Relaxed point defects in YBiGeO5 (Pbca)

Each is one defect in a periodic cell, named by the atoms that it adds and removes. Nearby atoms may have rearranged, and its site needn't be the most stable one. Unless it was free, the lattice is the bulk crystal's, which may come from another functional.

Bi in place of one O atom (Bi17Ge16O79Y16, charge -1), loosely relaxed in r2SCAN:
128
Lattice="-10.7029 0 0 0 0 -11.0656 0 -15.2741 0" pbc="T T T"
O -9.047 -13.331 -10.85
O -3.705 -13.424 -10.738
O -9.657 -5.673 -10.745
O -4.302 -5.693 -10.739
O -9.651 -0.984 -10.679
O -9.113 -8.504 -10.572
O -4.308 -0.981 -10.641
O -3.805 -8.55 -10.536
Ge -8.082 -1.503 -10.04
Ge -2.724 -1.507 -10.043
Ge -10.66 -9.05 -9.906
Ge -5.367 -9.093 -9.906
Y -10.642 -14.501 -9.553
Y -5.33 -14.469 -9.545
Bi -8.227 -11.66 -9.451
Bi -2.971 -11.634 -9.493
Y -8.09 -6.778 -9.458
Y -2.73 -6.816 -9.429
Bi -10.502 -4 -9.436
Bi -5.13 -4.007 -9.439
O -10.271 -10.637 -9.187
O -8.369 -3.064 -9.219
O -3.022 -3.06 -9.209
O -5.083 -10.679 -9.133
O -1.885 -0.38 -8.997
O -7.252 -0.347 -9.015
O -6.169 -7.943 -8.859
O -0.768 -7.929 -8.832
O -1.403 -12.965 -8.713
O -6.685 -12.975 -8.453
O -6.687 -5.305 -8.458
O -1.342 -5.316 -8.452
O -9.352 -13.032 -8.215
O -4.04 -12.967 -8.141
O -9.372 -5.304 -8.118
O -4.014 -5.319 -8.127
O -9.856 -0.505 -7.766
O -4.621 -0.389 -7.706
O -3.444 -7.954 -7.579
O -8.782 -7.921 -7.613
O -7.7 -10.673 -7.38
O -2.387 -10.677 -7.425
O -5.67 -3.107 -7.414
O -0.348 -3.123 -7.432
Bi -0.273 -11.752 -7.317
Y -7.945 -14.535 -7.15
Y -2.692 -14.544 -7.202
Bi -7.816 -3.993 -7.167
Bi -2.455 -3.981 -7.16
Bi -5.574 -11.668 -7.127
Y -5.394 -6.783 -7.06
Y -0.049 -6.785 -7.033
Ge -0.041 -1.543 -6.654
Ge -7.921 -9.068 -6.602
Ge -2.615 -9.127 -6.556
Ge -5.389 -1.537 -6.623
O -0.842 -13.83 -6.331
O -1.68 -1.13 -6.079
O -6.315 -8.595 -5.992
O -6.98 -1.051 -6.039
O -1.041 -8.567 -5.948
O -6.356 -13.394 -5.815
O -7.044 -5.715 -5.837
O -1.662 -5.669 -5.811
O -9.702 -2.045 -5.287
O -4.345 -1.975 -5.257
O -9.036 -14.626 -5.231
O -3.713 -14.321 -5.101
O -3.638 -9.52 -5.147
O -8.88 -9.358 -5.144
O -9.685 -6.609 -5.007
O -4.301 -6.625 -5.042
Ge -10.682 -14.146 -4.773
Ge -5.291 -13.808 -4.44
Ge -8.069 -6.143 -4.445
Ge -2.704 -6.13 -4.446
Bi -0.015 -11.747 -4.215
Bi -7.933 -11.102 -4.001
Y -8.067 -0.914 -4.001
Y -2.758 -0.888 -4.01
Y -10.643 -8.429 -3.895
Y -5.265 -8.396 -3.924
Bi -10.5 -3.675 -3.908
Bi -5.14 -3.666 -3.884
Bi -2.963 -11.195 -3.707
O -8.343 -4.56 -3.661
O -3.023 -4.562 -3.652
O -0.734 -15.247 -3.62
O -6.096 -15.026 -3.462
O -5.067 -12.273 -3.545
O -7.216 -7.247 -3.384
O -1.884 -7.235 -3.366
O -6.681 -2.351 -2.925
O -1.365 -2.379 -2.943
O -6.628 -9.808 -2.757
O -1.407 -9.773 -2.689
O -9.37 -2.343 -2.62
O -4.022 -2.323 -2.607
O -9.303 -9.832 -2.517
O -4.074 -9.86 -2.444
O -8.799 -14.949 -2.188
O -3.426 -14.918 -2.16
O -9.911 -7.229 -2.091
O -4.552 -7.219 -2.107
O -7.632 -12.21 -1.938
O -5.682 -4.552 -1.831
O -0.341 -4.554 -1.825
O -2.391 -12.124 -1.652
Bi -2.463 -3.663 -1.622
Bi -7.819 -3.649 -1.624
Y -0.068 -0.852 -1.628
Y -5.409 -0.828 -1.589
Bi -5.603 -11.222 -1.502
Y -7.972 -8.39 -1.508
Y -2.64 -8.366 -1.469
Bi -0.159 -11.132 -1.42
Ge -7.992 -13.781 -1.151
Ge -2.64 -13.789 -1.058
Ge -5.373 -6.117 -1.026
Ge -0.031 -6.117 -1.022
O -1.047 -14.367 -0.527
O -6.418 -14.317 -0.504
O -6.944 -6.63 -0.394
O -1.61 -6.607 -0.379
O -1.667 -1.953 -0.333
O -7.014 -1.94 -0.328
O -6.454 -9.558 -0.169
O -1.123 -9.446 -0.112

Bi in place of one O atom (Bi17Ge16O79Y16, charge -3), loosely relaxed in r2SCAN:
128
Lattice="-10.7029 0 0 0 0 -11.0656 0 -15.2741 0" pbc="T T T"
O -3.708 -13.407 -10.806
O -4.305 -5.714 -10.772
O -9.688 -5.646 -10.712
O -9.015 -13.643 -10.574
O -3.787 -8.567 -10.564
O -9.147 -8.47 -10.58
O -9.702 -1.09 -10.643
O -4.334 -0.978 -10.621
Ge -5.371 -9.106 -9.981
Ge -8.093 -1.507 -10.027
Ge -2.754 -1.524 -10.045
Ge -10.688 -9.063 -9.939
Y -10.695 -14.555 -9.485
Y -5.329 -14.439 -9.536
Bi -8.298 -11.708 -9.504
Bi -2.974 -11.654 -9.489
Y -8.103 -6.786 -9.475
Y -2.731 -6.835 -9.466
Bi -5.151 -4.031 -9.46
Bi -10.497 -3.978 -9.425
O -10.335 -10.654 -9.209
O -5.093 -10.682 -9.188
O -8.347 -3.082 -9.221
O -3.033 -3.096 -9.246
O -7.242 -0.376 -8.991
O -1.906 -0.448 -8.961
O -6.141 -7.918 -8.946
O -0.788 -7.946 -8.845
O -1.424 -13.018 -8.651
O -6.697 -5.309 -8.452
O -1.347 -5.32 -8.462
O -6.731 -12.986 -8.438
O -4.056 -12.993 -8.176
O -9.407 -13.028 -8.103
O -9.379 -5.288 -8.11
O -4.021 -5.326 -8.149
O -9.871 -0.516 -7.729
O -4.617 -0.399 -7.715
O -8.775 -7.875 -7.633
O -3.476 -7.946 -7.627
O -2.432 -10.666 -7.456
O -7.71 -10.561 -7.525
O -5.673 -3.104 -7.438
O -0.329 -3.136 -7.375
Bi -0.299 -11.735 -7.256
Y -2.673 -14.534 -7.198
Bi -5.659 -11.583 -7.154
Bi -7.825 -3.992 -7.154
Bi -2.465 -4 -7.167
Y -7.97 -14.54 -7.14
Y -5.422 -6.807 -7.091
Y -0.046 -6.808 -7.037
Ge -7.988 -9.06 -6.567
Ge -2.666 -9.119 -6.587
Ge -0.016 -1.557 -6.594
Ge -5.388 -1.541 -6.629
O -0.947 -13.681 -6.135
O -1.644 -1.115 -6.054
O -6.357 -8.551 -6.04
O -6.982 -1.071 -6.025
O -1.12 -8.535 -5.942
O -6.283 -13.49 -5.824
O -7.04 -5.688 -5.841
O -1.697 -5.672 -5.827
O -4.335 -2.016 -5.277
O -9.095 -14.647 -5.226
O -3.659 -14.494 -5.17
O -3.72 -9.566 -5.225
O -9.021 -9.151 -5.168
O -9.679 -2.068 -5.237
O -4.321 -6.654 -5.06
O -9.723 -6.442 -5.027
Ge -10.657 -13.969 -4.634
Ge -5.172 -13.911 -4.476
Ge -8.08 -6.112 -4.45
Ge -2.737 -6.143 -4.46
Bi -7.283 -11.571 -4.291
Bi -10.138 -11.526 -4.247
Y -5.317 -8.473 -3.976
Y -8.066 -0.867 -3.973
Y -2.713 -0.919 -4.013
Y -10.645 -8.334 -3.857
Bi -10.468 -3.7 -3.869
Bi -5.159 -3.665 -3.898
Bi -2.801 -11.193 -3.777
O -3.042 -4.563 -3.675
O -8.29 -4.504 -3.675
O -0.732 -15.151 -3.556
O -4.69 -12.44 -3.612
O -6.033 -15.084 -3.489
O -7.199 -7.205 -3.41
O -1.909 -7.204 -3.346
O -6.748 -9.839 -2.881
O -1.35 -2.377 -2.935
O -6.68 -2.339 -2.907
O -1.407 -9.789 -2.738
O -4.078 -9.952 -2.575
O -9.352 -2.318 -2.594
O -4.028 -2.331 -2.622
O -9.569 -9.54 -2.269
O -3.401 -14.982 -2.156
O -9.792 -6.956 -2.198
O -8.782 -14.868 -2.138
O -4.605 -7.289 -2.117
O -2.271 -12.208 -1.807
O -5.665 -4.559 -1.838
O -0.351 -4.473 -1.743
Bi -5.78 -11.311 -1.621
Y -7.977 -8.378 -1.558
Bi -2.485 -3.661 -1.622
Bi -7.806 -3.649 -1.609
Y -5.397 -0.82 -1.583
Y -0.072 -0.84 -1.602
Y -2.681 -8.442 -1.51
Bi -0.057 -11.103 -1.437
Ge -2.621 -13.795 -1.106
O -7.946 -11.973 -1.138
Ge -5.39 -6.145 -1.052
Ge -8.032 -13.75 -0.989
Ge -0.024 -6.081 -1.022
O -1.064 -14.398 -0.48
O -6.396 -14.305 -0.524
O -1.59 -6.655 -0.421
O -6.977 -6.581 -0.411
O -1.71 -1.943 -0.351
O -6.432 -9.535 -0.263
O -7.027 -1.92 -0.326
O -1.15 -9.479 -0.135

Bi in place of one O atom (Bi17Ge16O79Y16, charge +2, atomic moments summing to 0.8 μB), loosely relaxed in r2SCAN:
128
Lattice="-10.7029 0 0 0 0 -11.0656 0 -15.2741 0" pbc="T T T"
O -9.683 -5.675 -10.76
O -4.322 -5.71 -10.792
O -8.947 -13.439 -10.691
O -3.589 -13.339 -10.72
O -9.589 -1.077 -10.697
O -3.714 -8.574 -10.598
O -9.09 -8.544 -10.627
O -4.294 -0.965 -10.635
Ge -10.66 -9.115 -10.025
Ge -5.278 -9.095 -9.956
Ge -7.998 -1.543 -10.045
Ge -2.731 -1.534 -10.029
Bi -7.898 -11.622 -9.834
Y -0.031 -14.727 -9.689
Y -5.222 -14.464 -9.541
O -10.295 -10.793 -9.511
Y -8.092 -6.797 -9.503
Y -2.728 -6.8 -9.513
Bi -5.136 -4.027 -9.46
Bi -2.763 -11.636 -9.351
Bi -10.469 -3.982 -9.44
O -4.969 -10.694 -9.2
O -8.335 -3.073 -9.193
O -3.027 -3.095 -9.226
O -7.182 -0.389 -9
O -1.931 -0.387 -8.959
O -6.161 -7.98 -8.929
O -0.801 -8.031 -8.931
O -1.133 -13.061 -8.589
O -6.717 -12.991 -8.497
O -6.69 -5.327 -8.461
O -1.324 -5.322 -8.474
O -3.942 -12.939 -8.111
O -9.368 -5.299 -8.11
O -4.018 -5.339 -8.142
Bi -9.962 -12.217 -7.808
O -8.852 -7.982 -7.673
O -3.557 -7.987 -7.705
O -9.884 -0.291 -7.71
O -4.559 -0.292 -7.649
O -7.711 -10.702 -7.486
O -0.362 -2.994 -7.453
O -5.635 -3.073 -7.428
O -2.335 -10.669 -7.27
Bi -5.588 -11.643 -7.184
Bi -7.788 -3.997 -7.161
Bi -2.464 -4.018 -7.181
Y -7.816 -14.655 -7.101
Y -2.56 -14.425 -7.085
Y -5.452 -6.813 -7.101
Y -0.063 -6.807 -7.118
Ge -8.051 -9.154 -6.644
Ge -2.798 -9.061 -6.579
Ge -5.301 -1.516 -6.632
Ge -0.004 -1.45 -6.637
O -6.508 -8.617 -5.961
O -1.177 -8.539 -5.975
O -6.904 -1.036 -6.005
O -1.555 -0.874 -6
O -6.343 -13.386 -5.874
O -0.996 -13.268 -5.798
O -7.012 -5.712 -5.833
O -1.669 -5.719 -5.845
Bi -0.634 -10.911 -5.733
O -9.207 -9.652 -5.329
O -9.65 -1.943 -5.295
O -4.255 -1.942 -5.268
O -3.789 -9.576 -5.202
O -9.054 -14.371 -5.149
O -3.706 -14.271 -5.063
O -9.652 -6.697 -5.09
O -4.288 -6.725 -5.096
Ge -10.618 -13.851 -4.49
Ge -5.318 -13.815 -4.476
Ge -8.068 -6.167 -4.483
Ge -2.721 -6.165 -4.48
Y -5.343 -8.447 -3.962
Bi -10.476 -3.658 -3.955
Y -8.065 -0.876 -3.986
Y -2.718 -0.814 -3.989
Y -10.649 -8.331 -3.872
Bi -5.113 -3.642 -3.938
Bi -8.181 -11.277 -3.831
Bi -3.044 -11.32 -3.799
O -10.307 -12.251 -3.713
O -8.377 -4.604 -3.684
O -3.025 -4.602 -3.674
O -5.13 -12.248 -3.616
O -6.128 -14.988 -3.457
O -0.743 -14.977 -3.443
O -7.289 -7.329 -3.424
O -1.894 -7.272 -3.391
O -6.678 -2.347 -2.964
O -1.339 -2.341 -2.978
O -6.697 -9.949 -2.855
O -1.37 -9.941 -2.944
O -9.348 -2.351 -2.66
O -9.364 -9.922 -2.617
O -4.001 -2.324 -2.629
O -4.063 -9.959 -2.515
O -8.797 -14.978 -2.146
O -3.462 -14.931 -2.139
O -9.896 -7.253 -2.097
O -4.592 -7.31 -2.133
O -5.688 -4.604 -1.924
O -0.34 -4.583 -1.91
O -7.753 -12.237 -1.825
O -2.335 -12.223 -1.846
Bi -7.789 -3.676 -1.663
Bi -2.452 -3.656 -1.658
Y -0.047 -0.91 -1.651
Bi -0.241 -11.207 -1.623
Y -2.643 -8.428 -1.555
Y -5.393 -0.851 -1.599
Bi -5.595 -11.259 -1.527
Y -7.962 -8.413 -1.534
Ge -7.974 -13.863 -1.081
Ge -2.63 -13.814 -1.076
Ge -5.385 -6.151 -1.08
Ge -0.035 -6.12 -1.05
O -1.032 -14.383 -0.555
O -6.362 -14.318 -0.496
O -1.61 -6.664 -0.451
O -6.972 -6.644 -0.457
O -1.005 -9.517 -0.352
O -6.338 -9.518 -0.269
O -6.953 -1.985 -0.338
O -1.642 -1.942 -0.311

Bi in place of one O atom (Bi17Ge16O79Y16, charge +4, atomic moments summing to 0.9 μB), loosely relaxed in r2SCAN:
128
Lattice="-10.7029 0 0 0 0 -11.0656 0 -15.2741 0" pbc="T T T"
O -4.305 -5.739 -10.802
O -3.626 -13.288 -10.747
O -9.69 -5.715 -10.72
O -9.562 -1.055 -10.726
O -9.016 -8.701 -10.568
O -3.708 -8.62 -10.609
O -4.302 -0.92 -10.641
O -9 -13.315 -10.548
Ge -7.983 -1.553 -10.056
Ge -10.619 -9.199 -9.984
Ge -5.275 -9.093 -9.955
Ge -2.756 -1.536 -10.042
Bi -7.917 -11.326 -9.795
Y -0.074 -14.779 -9.745
Y -5.268 -14.442 -9.552
Y -8.082 -6.794 -9.493
Y -2.707 -6.814 -9.521
Bi -5.132 -4.054 -9.475
Bi -2.855 -11.602 -9.365
Bi -10.453 -3.977 -9.431
O -10.124 -10.837 -9.298
O -5.009 -10.704 -9.198
O -8.338 -3.059 -9.177
O -3.039 -3.103 -9.248
O -7.185 -0.389 -9.01
O -1.959 -0.399 -8.958
O -0.775 -8.1 -8.923
O -6.166 -8.006 -8.916
O -1.222 -13.092 -8.666
O -6.835 -12.915 -8.532
O -6.686 -5.345 -8.461
O -1.313 -5.333 -8.48
O -4.003 -12.917 -8.112
O -4.007 -5.36 -8.15
O -9.365 -5.29 -8.092
Bi -10.222 -12.419 -7.713
O -8.866 -7.968 -7.677
O -3.533 -8.017 -7.722
O -9.931 -0.18 -7.695
O -7.8 -10.687 -7.592
O -4.611 -0.264 -7.641
O -0.369 -2.943 -7.482
O -5.624 -3.082 -7.442
O -2.23 -10.684 -7.266
Bi -5.646 -11.667 -7.183
Bi -7.767 -4.001 -7.156
Bi -2.464 -4.024 -7.2
Y -7.795 -14.675 -7.123
Y -2.623 -14.455 -7.121
Y -5.43 -6.819 -7.103
Y -0.054 -6.788 -7.122
Ge -8.068 -9.151 -6.676
Ge -2.791 -9.104 -6.603
Ge -5.317 -1.527 -6.64
Ge -0.029 -1.408 -6.648
O -0.866 -13.283 -5.957
O -6.516 -8.682 -5.985
O -6.924 -1.054 -6.007
O -1.581 -0.843 -6.007
O -6.327 -13.415 -5.904
O -1.167 -8.583 -5.92
O -6.967 -5.724 -5.827
O -1.661 -5.738 -5.841
Bi -0.552 -10.776 -5.576
O -9.205 -9.684 -5.341
O -9.671 -1.881 -5.302
O -4.262 -1.918 -5.274
O -9 -14.319 -5.168
O -3.8 -9.637 -5.243
O -3.672 -14.216 -5.063
O -4.253 -6.776 -5.098
O -9.622 -6.688 -5.099
Ge -10.588 -13.854 -4.547
Ge -5.311 -13.829 -4.497
Ge -8.034 -6.156 -4.484
Ge -2.708 -6.169 -4.467
Y -5.335 -8.455 -3.974
Bi -10.459 -3.628 -3.968
Y -8.058 -0.845 -3.968
Y -2.728 -0.811 -3.992
Bi -5.109 -3.626 -3.933
O -10.337 -12.224 -3.794
Bi -3.09 -11.374 -3.838
Bi -8.133 -11.286 -3.758
Y -10.585 -8.223 -3.81
O -8.36 -4.591 -3.7
O -3.029 -4.61 -3.666
O -5.155 -12.242 -3.644
O -6.121 -14.984 -3.47
O -0.745 -14.938 -3.494
O -7.292 -7.354 -3.435
O -1.867 -7.266 -3.366
O -1.299 -9.979 -3.059
O -6.677 -2.333 -2.96
O -1.332 -2.328 -2.991
O -6.663 -9.954 -2.832
O -9.336 -2.321 -2.67
O -4.028 -9.983 -2.551
O -9.354 -9.918 -2.624
O -4 -2.312 -2.621
O -3.489 -14.896 -2.159
O -8.832 -14.867 -2.104
O -4.582 -7.361 -2.122
O -9.858 -7.259 -2.022
O -2.347 -12.207 -1.884
O -5.699 -4.634 -1.938
O -0.323 -4.583 -1.904
O -7.781 -12.151 -1.686
Bi -0.228 -11.269 -1.668
Bi -7.784 -3.674 -1.676
Bi -2.442 -3.641 -1.666
Y -0.05 -0.886 -1.687
Y -2.624 -8.451 -1.555
Y -5.405 -0.832 -1.597
Bi -5.545 -11.282 -1.54
Y -7.931 -8.431 -1.526
Ge -2.653 -13.791 -1.091
Ge -5.37 -6.172 -1.092
Ge -8.044 -13.796 -0.955
Ge -0.035 -6.109 -1.025
O -1.049 -14.357 -0.593
O -6.413 -14.292 -0.468
O -6.938 -6.7 -0.439
O -1.594 -6.719 -0.449
O -0.976 -9.643 -0.294
O -6.933 -2.001 -0.336
O -1.64 -1.903 -0.317
O -6.381 -9.627 -0.206

Bi in place of one O atom (Bi17Ge16O79Y16, charge -2, atomic moments summing to 0.7 μB), loosely relaxed in r2SCAN:
128
Lattice="-10.7029 0 0 0 0 -11.0656 0 -15.2741 0" pbc="T T T"
O -9.063 -13.456 -10.76
O -3.715 -13.428 -10.764
O -4.305 -5.696 -10.759
O -9.671 -5.643 -10.722
O -9.671 -1.033 -10.657
O -9.126 -8.465 -10.573
O -4.32 -0.998 -10.623
O -3.793 -8.55 -10.547
Ge -8.084 -1.515 -10.033
Ge -2.732 -1.514 -10.036
Ge -5.369 -9.087 -9.948
Ge -10.669 -9.049 -9.931
Y -10.665 -14.518 -9.532
Y -5.332 -14.467 -9.534
Bi -8.259 -11.681 -9.485
Bi -2.972 -11.651 -9.502
Y -8.095 -6.777 -9.462
Y -2.72 -6.82 -9.452
Bi -10.499 -3.98 -9.423
Bi -5.135 -4.011 -9.449
O -5.103 -10.683 -9.19
O -10.297 -10.64 -9.211
O -8.364 -3.072 -9.201
O -3.018 -3.073 -9.212
O -7.255 -0.37 -8.997
O -1.897 -0.404 -8.974
O -6.151 -7.92 -8.905
O -0.772 -7.932 -8.844
O -1.418 -12.993 -8.689
O -6.715 -12.981 -8.455
O -6.687 -5.299 -8.451
O -1.342 -5.312 -8.448
O -9.374 -13.028 -8.181
O -4.048 -12.983 -8.168
O -9.373 -5.292 -8.103
O -4.006 -5.317 -8.145
O -9.879 -0.499 -7.741
O -4.625 -0.388 -7.694
O -8.787 -7.904 -7.601
O -3.427 -7.933 -7.589
O -2.414 -10.666 -7.452
O -7.699 -10.601 -7.5
O -5.657 -3.11 -7.41
O -0.345 -3.12 -7.389
Bi -0.293 -11.74 -7.29
Y -2.69 -14.526 -7.193
Bi -5.613 -11.629 -7.152
Bi -2.46 -3.988 -7.154
Y -7.968 -14.541 -7.143
Y -5.387 -6.781 -7.075
Bi -7.813 -3.992 -7.148
Y -0.05 -6.797 -7.036
Ge -7.92 -9.057 -6.593
Ge -2.611 -9.121 -6.568
Ge -5.397 -1.537 -6.618
Ge -0.049 -1.534 -6.618
O -0.875 -13.774 -6.247
O -1.687 -1.118 -6.062
O -6.299 -8.549 -6.046
O -6.997 -1.072 -6.037
O -1.033 -8.574 -5.948
O -6.34 -13.446 -5.835
O -7.03 -5.703 -5.835
O -1.666 -5.675 -5.809
O -9.062 -14.626 -5.214
O -3.635 -9.525 -5.169
O -9.72 -2.043 -5.25
O -4.353 -1.969 -5.248
O -3.699 -14.341 -5.097
O -8.797 -9.365 -5.085
O -9.669 -6.609 -5.032
O -4.299 -6.637 -5.04
Ge -10.674 -14.047 -4.701
Ge -5.279 -13.85 -4.448
Bi -7.521 -11.297 -4.365
Ge -8.062 -6.144 -4.447
Ge -2.706 -6.142 -4.442
Bi -10.42 -11.622 -4.205
Y -5.281 -8.439 -3.952
Y -8.079 -0.904 -3.987
Y -2.749 -0.881 -4.001
Y -10.628 -8.394 -3.853
Bi -10.505 -3.683 -3.884
Bi -5.142 -3.669 -3.893
Bi -2.89 -11.205 -3.727
O -3.018 -4.568 -3.655
O -8.33 -4.544 -3.69
O -0.741 -15.183 -3.58
O -5.096 -12.312 -3.56
O -6.091 -15.063 -3.47
O -7.186 -7.235 -3.394
O -1.874 -7.227 -3.351
O -6.707 -9.899 -2.852
O -6.688 -2.363 -2.921
O -1.369 -2.369 -2.937
O -1.457 -9.814 -2.724
O -9.369 -2.346 -2.61
O -4.027 -2.331 -2.613
O -4.1 -9.878 -2.502
O -9.545 -9.617 -2.282
O -8.783 -14.957 -2.154
O -3.441 -14.953 -2.153
O -9.816 -7.018 -2.179
O -4.577 -7.247 -2.113
O -5.677 -4.561 -1.843
O -0.353 -4.49 -1.769
O -7.693 -12.163 -1.691
O -2.364 -12.178 -1.727
Bi -7.82 -3.675 -1.628
Bi -2.48 -3.659 -1.608
Y -5.416 -0.846 -1.579
Y -0.066 -0.847 -1.613
Bi -5.649 -11.251 -1.509
Y -7.99 -8.389 -1.542
Y -2.668 -8.397 -1.488
Bi -0.116 -11.11 -1.408
Ge -7.994 -13.796 -1.08
Ge -2.646 -13.805 -1.077
Ge -5.386 -6.132 -1.037
Ge -0.019 -6.082 -1.023
O -6.418 -14.384 -0.477
O -1.07 -14.396 -0.506
O -6.968 -6.596 -0.401
O -1.589 -6.628 -0.405
O -7.021 -1.974 -0.318
O -1.68 -1.952 -0.331
O -6.433 -9.514 -0.242
O -1.139 -9.454 -0.128

Bi in place of one Y atom (Bi17Ge16O80Y15, charge +2), loosely relaxed in r2SCAN:
128
Lattice="-10.7029 0 0 0 0 -11.0656 0 -15.2741 0" pbc="T T T"
O -9.136 -13.348 -10.76
O -9.694 -5.711 -10.785
O -4.337 -5.724 -10.773
O -3.674 -13.345 -10.728
O -9.065 -8.614 -10.603
O -3.722 -8.62 -10.606
O -4.271 -0.925 -10.589
O -9.681 -0.82 -10.52
Ge -10.654 -9.112 -9.996
Ge -5.319 -9.097 -10.005
Ge -2.687 -1.483 -10.022
Ge -8.06 -1.446 -9.942
Bi -10.654 -14.429 -9.49
Y -5.288 -14.434 -9.484
Bi -8.219 -11.594 -9.458
Bi -2.952 -11.567 -9.468
Y -8.085 -6.813 -9.514
Y -2.726 -6.829 -9.51
Bi -10.504 -4.033 -9.444
Bi -5.117 -4.017 -9.445
O -10.32 -10.684 -9.182
O -5.007 -10.671 -9.187
O -8.421 -2.994 -9.163
O -2.992 -3.017 -9.178
O -1.809 -0.309 -8.979
O -6.134 -7.963 -8.949
O -0.773 -7.972 -8.948
O -7.245 -0.295 -8.913
O -1.278 -12.999 -8.555
O -6.689 -12.931 -8.455
O -6.688 -5.304 -8.483
O -1.342 -5.325 -8.459
O -9.381 -13.019 -8.214
O -3.979 -12.91 -8.116
O -9.367 -5.311 -8.137
O -4.011 -5.323 -8.136
O -8.806 -7.965 -7.656
O -3.448 -7.999 -7.659
O -9.964 -0.266 -7.692
O -4.543 -0.314 -7.648
O -7.721 -10.696 -7.454
O -2.265 -10.706 -7.44
O -5.695 -3.025 -7.436
O -0.373 -3.014 -7.445
Bi -0.195 -11.592 -7.166
Bi -7.798 -4.013 -7.16
Y -7.923 -14.432 -7.064
Y -2.643 -14.423 -7.053
Bi -5.576 -11.615 -7.146
Y -5.407 -6.832 -7.097
Y -0.054 -6.823 -7.093
Bi -2.461 -4.02 -7.149
Ge -8.001 -9.121 -6.616
Ge -2.622 -9.136 -6.609
Ge -5.371 -1.477 -6.611
Ge -0.077 -1.466 -6.628
O -6.406 -8.639 -6.01
O -1.034 -8.632 -6.007
O -6.948 -0.928 -5.994
O -1.638 -0.917 -6.009
O -1.002 -13.321 -5.869
O -6.342 -13.334 -5.823
O -7.014 -5.723 -5.842
O -1.662 -5.718 -5.823
O -9.057 -9.62 -5.269
O -3.681 -9.618 -5.261
O -9.693 -1.887 -5.29
O -4.336 -1.928 -5.237
O -9.089 -14.312 -5.088
O -3.726 -14.313 -5.051
O -9.643 -6.697 -5.076
O -4.294 -6.708 -5.082
Ge -10.673 -13.783 -4.481
Ge -8.059 -6.173 -4.471
Ge -2.718 -6.177 -4.463
Ge -5.313 -13.795 -4.441
Y -10.645 -8.466 -3.974
Y -5.29 -8.476 -3.978
Y -8.076 -0.828 -3.98
Y -2.75 -0.833 -3.966
Bi -8.255 -11.279 -3.893
Bi -2.889 -11.285 -3.885
Bi -10.472 -3.653 -3.924
Bi -5.133 -3.641 -3.897
O -10.374 -12.221 -3.671
O -8.364 -4.601 -3.659
O -5.01 -12.237 -3.631
O -3.029 -4.611 -3.646
O -6.127 -14.944 -3.391
O -0.792 -14.927 -3.422
O -7.243 -7.329 -3.433
O -1.899 -7.332 -3.427
O -1.339 -2.329 -2.96
O -6.692 -9.971 -2.925
O -1.339 -9.964 -2.923
O -6.692 -2.318 -2.918
O -9.364 -9.952 -2.614
O -4.013 -9.972 -2.593
O -9.374 -2.321 -2.621
O -4.019 -2.322 -2.591
O -8.826 -14.969 -2.109
O -3.407 -14.974 -2.06
O -9.922 -7.324 -2.121
O -4.576 -7.325 -2.12
O -5.7 -4.595 -1.877
O -0.341 -4.609 -1.924
O -7.748 -12.224 -1.808
O -2.315 -12.239 -1.834
Bi -2.449 -3.658 -1.654
Bi -5.58 -11.27 -1.625
Bi -0.203 -11.257 -1.627
Y -7.966 -8.454 -1.569
Y -2.614 -8.46 -1.566
Bi -7.808 -3.655 -1.642
Y -0.075 -0.836 -1.627
Y -5.416 -0.829 -1.543
Ge -8.019 -13.82 -1.066
Ge -5.387 -6.169 -1.077
Ge -0.037 -6.168 -1.088
Ge -2.636 -13.787 -1.03
O -6.97 -6.688 -0.464
O -1.62 -6.679 -0.468
O -6.448 -14.319 -0.419
O -0.999 -14.294 -0.401
O -6.381 -9.584 -0.28
O -1.013 -9.582 -0.279
O -7.102 -1.872 -0.301
O -1.631 -1.907 -0.315
